Relaxed crystal structures

Ta3N5 (Cmcm), relaxed in PBE:
{"group": "Cmcm", "cell": {"a": 3.902, "b": 10.305, "c": 10.339}, "sites": [["Ta", "4c", 0, 0.1978, 0.25], ["Ta", "8f", 0, 0.1334, 0.5594], ["N", "4c", 0, 0.7632, 0.25], ["N", "8f", 0, 0.0469, 0.1192], ["N", "8f", 0, 0.3086, 0.0739]]}

Ta2N3 (Pnma), relaxed in PBE:
{"group": "Pbnm", "cell": {"a": 10.568, "b": 7.639, "c": 3.124}, "sites": [["Ta", "4c", 0.2418, -0.0516, 0.25], ["Ta", "4c", 0.5034, 0.2037, 0.75], ["N", "4c", 0.0795, 0.8186, 0.25], ["N", "4c", 0.8893, 0.5332, 0.25], ["N", "4c", 0.171, 0.1791, 0.25]]}

Ta2N3 (Pnma), relaxed in PBE:
{"group": "Pbnm", "cell": {"a": 8.183, "b": 8.226, "c": 2.997}, "sites": [["Ta", "4c", 0.3128, -0.0208, 0.25], ["Ta", "4c", 0.5051, 0.3057, 0.25], ["N", "4c", 0.8748, 0.0463, 0.25], ["N", "4c", 0.549, 0.8791, 0.25], ["N", "4c", 0.2002, 0.22, 0.25]]}

Ta2N3 (P-4m2), relaxed in PBE:
{"group": "P-4m2", "cell": {"a": 2.986, "c": 5.809}, "sites": [["Ta", "2g", 0, 0.5, 0.2438], ["N", "2g", 0, 0.5, 0.8598], ["N", "1c", 0.5, 0.5, 0.5]]}

TaN (P6/mmm), relaxed in PBE:
{"group": "P6/mmm", "cell": {"a": 5.262, "c": 2.923}, "sites": [["Ta", "1a", 0, 0, 0], ["Ta", "2d", "1/3", "2/3", 0.5], ["N", "3f", 0.5, 0, 0]]}

Ta7N9 (P-6), relaxed in PBE:
{"group": "P-6", "cell": {"a": 8.146, "c": 2.941}, "sites": [["Ta", "1a", 0, 0, 0], ["Ta", "3j", 0.4309, 0.1521, 0], ["Ta", "3k", 0.2831, 0.4386, 0.5], ["N", "3k", 0.197, 0.0041, 0.5], ["N", "3k", 0.5027, 0.3688, 0.5], ["N", "3j", 0.4918, 0.6255, 0]]}

Ta3N4 (P21/m), relaxed in PBE:
{"group": "P2_1/m", "cell": {"a": 8.417, "b": 2.925, "c": 6.037, "beta": 100.31}, "sites": [["Ta", "2e", 0.1712, 0.25, 0.919], ["Ta", "2e", 0.1699, 0.25, 0.4149], ["Ta", "2e", 0.4842, 0.25, 0.2463], ["N", "2e", 0.0938, 0.75, 0.1487], ["N", "2e", 0.104, 0.75, 0.6502], ["N", "2e", 0.3638, 0.75, 0.4372], ["N", "2e", 0.3646, 0.75, -0.005]]}

Ta3N4 (I-43d), relaxed in PBE:
{"group": "I-43d", "cell": {"a": 6.535}, "sites": [["Ta", "12a", 0.375, 0, 0.25], ["N", "16c", 0.0739, 0.0739, 0.0739]]}

TaN (Fm-3m), relaxed in PBE:
{"group": "Fm-3m", "cell": {"a": 4.417}, "sites": [["Ta", "4a", 0, 0, 0], ["N", "4b", 0.5, 0.5, 0.5]]}
